Relaxed surfaces of Zr5C6Sc4N2HF (R3m)

Miller indices refer to the conventional cell with roughly a = 3.3 Å, c = 74.2 Å. A slab's termination, or an adsorbate's site, needn't be the most stable one. Unless it was free, the lattice is the bulk crystal's, which may come from another functional.

A (0001) slab (6 C, 1 F, 1 H, 2 N, 4 Sc and 5 Zr atoms), relaxed in r2SCAN with the first 11 atoms held:
19
Lattice="3.3038 0 0 -1.6519 2.8612 0 0 0 38.2783" pbc="T T F"
C 1.652 0.954 12.659
Zr 0 1.907 14.052
C 0 0 15.399
Zr 1.652 0.954 16.777
C 0 1.907 18.131
Zr 0 0 19.51
C 1.652 0.954 20.86
Zr 0 1.907 22.254
C 0 0 23.587
Sc 1.652 0.954 24.901
N 0 1.907 26.315
F 0 0 7.553
Sc 1.652 0.954 8.671
C 0 1.907 9.919
Zr 0 0 11.306
Sc 0 0 27.397
N 1.652 0.954 28.91
Sc 0 1.907 29.941
H 0 0 30.991

A (0 1 -1 20) slab (30 C, 5 F, 5 H, 10 N, 20 Sc and 25 Zr atoms), relaxed in r2SCAN with the first 27 atoms held:
95
Lattice="3.3038 0 0 0 31.2622 0 0 0 25.072" pbc="T T F"
Sc 0 20.082 10.64
N 1.652 18.616 10.715
Sc 0 23.27 10.687
N 1.652 21.816 10.771
C 0 28.145 12.034
F 0 25.079 12.08
Sc 1.652 26.625 12.067
C 0 0.232 12.206
Zr 1.652 29.859 12.15
Zr 1.652 1.918 12.3
C 0 3.567 12.367
Zr 1.652 5.24 12.451
C 0 6.895 12.522
Zr 1.652 8.569 12.608
C 0 10.221 12.676
H 0 22.735 12.682
Zr 1.652 11.908 12.771
C 0 13.545 12.828
Sc 1.652 15.169 12.875
Sc 1.652 18.336 12.906
N 0 16.871 12.981
N 0 20.07 13.038
Sc 1.652 21.524 12.954
F 1.652 23.333 14.347
Sc 0 24.879 14.334
C 1.652 26.399 14.301
Zr 0 28.114 14.417
F 0 28.768 7.505
C 0 0.531 7.564
H 0 25.793 7.584
Sc 1.652 30.237 7.565
Zr 1.652 2.151 7.675
C 0 3.833 7.691
Zr 1.652 5.461 7.82
C 0 7.132 7.841
Zr 1.652 8.777 7.968
C 0 10.43 7.997
Zr 1.652 12.095 8.122
C 0 13.728 8.162
Zr 1.652 15.407 8.293
C 0 17.032 8.348
Sc 1.652 24.886 8.423
Sc 1.652 18.578 8.459
N 0 20.322 8.534
Sc 1.652 21.722 8.558
N 0 23.435 8.598
F 1.652 26.777 9.602
Sc 0 28.435 9.719
C 1.652 29.927 9.766
Zr 0 0.394 9.888
C 1.652 2.031 9.928
Zr 0 3.703 10.037
C 1.652 5.356 10.077
Zr 0 7.017 10.189
C 1.652 8.67 10.226
Zr 0 10.336 10.346
C 1.652 11.985 10.375
H 1.652 24.5 10.364
Zr 0 13.656 10.512
C 1.652 15.302 10.535
Sc 0 16.892 10.629
C 1.652 29.735 14.514
Zr 0 0.163 14.559
C 1.652 1.809 14.673
Zr 0 3.479 14.714
C 1.652 5.138 14.828
Zr 0 6.809 14.874
C 1.652 8.464 14.975
Zr 0 10.154 15.027
H 1.652 21.027 14.95
C 1.652 11.789 15.071
Sc 0 13.411 15.1
Sc 0 16.584 15.136
N 1.652 15.134 15.177
N 1.652 18.38 15.31
Sc 0 19.832 15.286
Sc 1.652 23.164 16.48
C 0 24.624 16.526
F 0 21.68 16.631
Zr 1.652 26.364 16.599
C 0 27.952 16.735
Zr 1.652 29.663 16.768
C 0 0.03 16.915
Zr 1.652 1.713 16.926
C 0 3.357 17.067
Zr 1.652 5.049 17.086
C 0 6.672 17.21
Zr 1.652 8.418 17.242
C 0 9.993 17.319
Sc 1.652 11.749 17.31
N 0 13.4 17.329
Sc 1.652 14.855 17.293
N 0 16.584 17.385
Sc 1.652 17.915 17.379
H 0 19.285 17.471
